Relaxed surfaces of GeTeSb (P-3m1)

Miller indices refer to the conventional cell with roughly a = 4.1 Å, c = 12.5 Å. A slab's termination, or an adsorbate's site, needn't be the most stable one. Unless it was free, the lattice is the bulk crystal's, which may come from another functional.

A (0001) slab (2 Ge, 2 Sb and 2 Te atoms), relaxed in r2SCAN+rVV10 with the first 2 atoms held:
6
Lattice="4.0933 0 0 -2.0467 3.5449 0 0 0 23.5954" pbc="T T F"
Te 0 0 11.764
Ge 2.047 1.182 13.211
Sb 2.047 1.182 6.976
Sb 0 2.363 8.586
Ge 0 2.363 15.041
Te 0 0 16.488
